Relaxed structures from a DFT study of the aqueous oxidation of the Ge-Si bond of Ge(SiH3)F2-SiH3 (a cluster model of SiGe) by HO2⁻; 3 further explicit waters, multistep oxidation

They can include metastable forms and fragments. Learned potentials proposed many of the starting structures.

The reactants' complex (2 F, 1 Ge, 13 H, 5 O and 2 Si atoms, charge -1, singlet), relaxed in B3LYP-D4 in a continuum of water:
23
pbc="F F F"
F -1.524 0.543 3.009
Ge -1.421 0.168 1.212
F -3.238 0.103 1.021
Si -0.698 -2.107 1.146
Si -0.746 2.237 0.229
O 0.847 -0.729 -2.258
O 1.083 0.346 -3.225
O 2.639 -0.329 -0.447
O -1.525 -0.313 -1.391
O 1.296 0.381 1.783
H 0.431 -2.259 0.204
H -0.279 -2.52 2.509
H -1.839 -2.948 0.706
H -1.899 2.813 -0.507
H 0.379 2.002 -0.704
H -0.327 3.176 1.299
H 0.922 1.152 -2.705
H 1.933 -0.486 -1.176
H 3.192 0.395 -0.775
H -2.087 -1.052 -1.664
H -0.587 -0.513 -1.763
H 1.831 0.112 0.988
H 1.619 -0.172 2.51

The products' complex (2 F, 1 Ge, 13 H, 5 O and 2 Si atoms, charge -1, singlet), relaxed in B3LYP-D4 in a continuum of water:
23
pbc="F F F"
F 2.418 0.021 0.447
Ge 1.016 0.122 -0.815
F -0.533 0.096 -2.016
Si 2.299 1.059 -2.595
Si 0.387 1.719 1.812
O 0.735 -1.658 -0.546
O -0.128 -2.286 1.974
O -2.54 -0.84 1.851
O -2.927 -0.206 -0.872
O 0.04 1.147 0.309
H 3.699 1.304 -2.172
H 2.274 0.111 -3.734
H 1.661 2.337 -2.994
H 1.574 2.613 1.806
H -0.79 2.513 2.246
H 0.611 0.636 2.8
H 0.223 -2.101 1.068
H -2.051 -0.067 -1.306
H -1.704 -1.355 1.901
H -2.642 -0.618 0.899
H -0.281 -3.243 1.992
H -3.365 0.657 -0.919
H 0.024 -1.958 -1.136

An intermediate (2 F, 1 Ge, 13 H, 5 O and 2 Si atoms, charge -1, singlet), relaxed in B3LYP-D4 in a continuum of water:
23
pbc="F F F"
F -2.17 0.417 -2.218
Ge -1.307 -0.149 -0.603
F -0.425 -0.786 1.18
Si -2.229 1.573 0.77
Si -1.641 -2.493 -0.917
O 0.561 1.706 -1.356
O 0.384 0.269 -1.281
O 2.766 -1.03 -0.96
O 2.111 -0.409 1.703
O 1.868 2.192 0.939
H -3.199 0.95 1.708
H -2.936 2.604 -0.032
H -1.145 2.214 1.553
H -2.312 -2.794 -2.208
H -2.475 -3.016 0.194
H -0.316 -3.163 -0.889
H 1.055 1.905 -0.508
H 1.898 -0.593 -1.141
H 2.632 -1.959 -1.201
H 2.509 -0.725 0.862
H 1.143 -0.587 1.568
H 1.229 2.601 1.543
H 1.999 1.272 1.294

An intermediate (2 F, 1 Ge, 13 H, 5 O and 2 Si atoms, charge -1, singlet), relaxed in B3LYP-D4 in a continuum of water:
23
pbc="F F F"
F -0.563 -0.594 1.74
Ge -1.569 -1.304 0.267
F -2.114 0.453 -0.285
Si -3.629 -1.546 1.701
Si 1.84 -1.983 -1.751
O 1.785 -0.305 -1.533
O 2.904 0.05 -0.673
O 1.653 0.891 1.456
O 0.696 3.263 0.412
O -0.175 1.72 -1.664
H -3.907 -0.343 2.548
H -4.871 -1.775 0.897
H -3.555 -2.704 2.647
H 1.689 -2.678 -0.455
H 0.71 -2.241 -2.667
H 3.135 -2.339 -2.375
H 0.385 2.79 -0.403
H 1.411 3.844 0.111
H 0.841 0.346 1.575
H 1.326 1.78 1.173
H -0.931 1.285 -1.208
H 0.518 1.028 -1.679
H 2.423 0.36 0.168

An intermediate (2 F, 1 Ge, 13 H, 5 O and 2 Si atoms, charge -1, singlet), relaxed in B3LYP-D4 in a continuum of water:
23
pbc="F F F"
F -0.329 0.302 0.787
Ge -0.471 1.286 -1.205
F -0.575 2.096 -2.903
Si 0.239 3.184 0.069
Si -2.651 0.295 -1.197
O 2.113 -0.091 1.539
O 2.571 -0.716 0.321
O 1.682 -3.197 0.71
O -0.801 -2.252 1.254
O 0.864 0.183 -1.757
H -0.761 3.468 1.13
H 1.55 2.892 0.702
H 0.378 4.39 -0.789
H -3.427 0.829 -0.048
H -3.39 0.593 -2.451
H -2.528 -1.179 -1.051
H 2.321 -1.677 0.461
H 1.421 -0.133 -1.013
H 0.748 -2.938 0.933
H -1.468 -2.555 0.619
H 1.159 0.117 1.317
H -0.677 -1.287 1.058
H 2.031 -3.611 1.515
